Relaxed structures: Pm-3m RbAu(110) on P-421m BaSe3(100)

4 cells of RbAu(110) on 3 of BaSe3(100), with [001] along [001]; the film is strained by +4.5% and −4.2% in the plane and −0.8% along its normal. The learned potential PET-MAD placed the film on the substrate, for up to three pairs of terminations. DFT then relaxed up to 6 Å on each side of the interface, with the rest of the substrate held and the rest of the film rigid, and the same atoms of each slab alone.

The interface (32 Au, 21 Ba, 32 Rb and 63 Se atoms), relaxed in r2SCAN+rVV10:
148
Lattice="4.2286 0 0 0 21.9226 0 0 0 60.48" pbc="T T F"
Se 2.107 2.006 6.865
Se 2.107 9.313 6.865
Se 2.107 16.621 6.865
Se 0.778 3.45 8.163
Se 0.778 10.758 8.163
Se 0.778 18.066 8.163
Ba 0.023 0.088 8.566
Ba 0.023 7.395 8.566
Ba 0.023 14.703 8.566
Se 2.08 4.957 9.559
Se 2.08 12.264 9.559
Se 2.08 19.572 9.559
Se 2.173 1.46 10.645
Se 2.173 8.767 10.645
Se 2.173 16.075 10.645
Se 3.495 0.042 12.042
Ba 0.017 3.712 11.96
Se 3.495 7.349 12.042
Ba 0.017 11.02 11.96
Se 3.495 14.657 12.042
Ba 0.017 18.327 11.96
Se 2.172 5.91 13.386
Se 2.172 13.218 13.386
Se 2.172 20.525 13.386
Se 2.056 2.256 14.245
Se 2.056 9.564 14.245
Se 2.056 16.871 14.245
Ba 0 0 15.642
Se 0.724 3.654 15.642
Ba 0 7.308 15.642
Se 0.724 10.961 15.642
Ba 0 14.615 15.642
Se 0.724 18.269 15.642
Se 2.056 5.051 17.04
Se 2.056 12.359 17.04
Se 2.056 19.666 17.04
Se 2.172 1.397 17.899
Se 2.172 8.705 17.899
Se 2.172 16.012 17.899
Se 3.504 0 19.296
Ba 0 3.654 19.296
Se 3.504 7.308 19.296
Ba 0 10.961 19.296
Se 3.504 14.615 19.296
Ba 0 18.269 19.296
Se 2.172 5.91 20.694
Se 2.172 13.218 20.694
Se 2.172 20.525 20.694
Se 2.056 2.256 21.552
Se 2.056 9.564 21.552
Se 2.056 16.871 21.552
Ba 0 0 22.95
Se 0.724 3.654 22.95
Ba 0 7.308 22.95
Se 0.724 10.961 22.95
Ba 0 14.615 22.95
Se 0.724 18.269 22.95
Se 2.056 5.051 24.347
Se 2.056 12.359 24.347
Se 2.056 19.666 24.347
Se 2.172 1.397 25.206
Se 2.172 8.705 25.206
Se 2.172 16.012 25.206
Se 3.49 7.26 26.519
Ba 0.029 3.497 26.609
Ba 0.006 10.917 26.628
Se 3.522 14.615 26.571
Ba 4.202 18.308 26.64
Se 3.501 21.886 26.554
Se 2.15 5.792 27.905
Se 2.151 13.258 27.985
Se 2.197 20.557 28.102
Se 2.112 2.161 28.875
Se 2.004 17.087 28.935
Se 2.017 9.427 29.079
Ba 4.139 14.912 30.046
Ba 4.119 6.689 30.124
Se 0.727 11.149 30.115
Ba 0.057 0.024 30.185
Se 1.593 3.937 30.368
Se 1.304 18.725 30.511
Se 1.913 12.68 31.513
Rb 3.387 9.419 32.366
Se 1.839 6.289 32.717
Rb 3.717 3.212 32.813
Au 1.69 15.84 33.017
Se 1.78 0.11 33.079
Rb 3.516 18.874 33.171
Rb 3.817 13.291 34.051
Au 1.387 10.536 34.522
Au 1.48 7.759 34.626
Au 1.607 1.709 34.952
Rb 3.617 5.494 35.797
Rb 3.648 16.231 36.18
Rb 3.711 21.453 36.208
Au 1.541 18.858 36.64
Rb 3.525 10.891 36.8
Au 1.511 13.727 36.959
Au 1.496 3.165 37.08
Au 1.421 8.466 37.124
Rb 3.586 1.846 39.385
Au 1.472 4.586 39.385
Rb 3.586 7.326 39.385
Au 1.472 10.066 39.385
Rb 3.586 12.807 39.385
Au 1.472 15.547 39.385
Rb 3.586 18.288 39.385
Au 1.472 21.028 39.385
Au 1.472 1.846 42.225
Rb 3.586 4.586 42.225
Au 1.472 7.326 42.225
Rb 3.586 10.066 42.225
Au 1.472 12.807 42.225
Rb 3.586 15.547 42.225
Au 1.472 18.288 42.225
Rb 3.586 21.028 42.225
Rb 3.586 1.846 45.064
Au 1.472 4.586 45.064
Rb 3.586 7.326 45.064
Au 1.472 10.066 45.064
Rb 3.586 12.807 45.064
Au 1.472 15.547 45.064
Rb 3.586 18.288 45.064
Au 1.472 21.028 45.064
Au 1.472 1.846 47.903
Rb 3.586 4.586 47.903
Au 1.472 7.326 47.903
Rb 3.586 10.066 47.903
Au 1.472 12.807 47.903
Rb 3.586 15.547 47.903
Au 1.472 18.288 47.903
Rb 3.586 21.028 47.903
Rb 3.579 1.849 50.648
Rb 3.579 7.33 50.648
Rb 3.579 12.811 50.648
Rb 3.579 18.291 50.648
Au 1.469 4.593 50.803
Au 1.469 10.074 50.803
Au 1.469 15.555 50.803
Au 1.469 21.035 50.803
Au 1.462 1.859 53.31
Au 1.462 7.34 53.31
Au 1.462 12.82 53.31
Au 1.462 18.301 53.31
Rb 3.582 4.595 53.625
Rb 3.582 10.075 53.625
Rb 3.582 15.556 53.625
Rb 3.582 21.037 53.625

The strained slab of Pm-3m RbAu(110) alone (32 Au and 32 Rb atoms), relaxed in r2SCAN+rVV10:
64
Lattice="4.2286 0 0 0 21.9226 0 0 0 33.6" pbc="T T F"
Rb 3.583 2.38 6.785
Rb 3.579 7.868 6.792
Rb 3.581 13.331 6.78
Rb 3.584 18.816 6.79
Au 1.463 5.2 7.323
Au 1.46 10.686 7.343
Au 1.464 16.156 7.321
Au 1.463 21.641 7.324
Au 1.467 1.771 9.526
Au 1.461 7.252 9.54
Au 1.466 12.734 9.537
Au 1.466 18.205 9.538
Rb 3.577 4.578 9.874
Rb 3.578 10.056 9.893
Rb 3.581 15.537 9.874
Rb 3.579 21.013 9.873
Rb 3.587 1.87 12.58
Au 1.472 4.61 12.58
Rb 3.587 7.351 12.58
Au 1.472 10.091 12.58
Rb 3.587 12.831 12.58
Au 1.472 15.572 12.58
Rb 3.587 18.312 12.58
Au 1.472 21.052 12.58
Au 1.472 1.87 15.419
Rb 3.587 4.61 15.419
Au 1.472 7.351 15.419
Rb 3.587 10.091 15.419
Au 1.472 12.831 15.419
Rb 3.587 15.572 15.419
Au 1.472 18.312 15.419
Rb 3.587 21.052 15.419
Rb 3.587 1.87 18.258
Au 1.472 4.61 18.258
Rb 3.587 7.351 18.258
Au 1.472 10.091 18.258
Rb 3.587 12.831 18.258
Au 1.472 15.572 18.258
Rb 3.587 18.312 18.258
Au 1.472 21.052 18.258
Au 1.472 1.87 21.098
Rb 3.587 4.61 21.098
Au 1.472 7.351 21.098
Rb 3.587 10.091 21.098
Au 1.472 12.831 21.098
Rb 3.587 15.572 21.098
Au 1.472 18.312 21.098
Rb 3.587 21.052 21.098
Rb 3.58 1.874 23.843
Rb 3.58 7.354 23.843
Rb 3.58 12.835 23.843
Rb 3.58 18.316 23.843
Au 1.47 4.618 23.997
Au 1.47 10.098 23.997
Au 1.47 15.579 23.997
Au 1.47 21.06 23.997
Au 1.463 1.883 26.505
Au 1.463 7.364 26.505
Au 1.463 12.845 26.505
Au 1.463 18.325 26.505
Rb 3.583 4.619 26.82
Rb 3.583 10.1 26.82
Rb 3.583 15.58 26.82
Rb 3.583 21.061 26.82
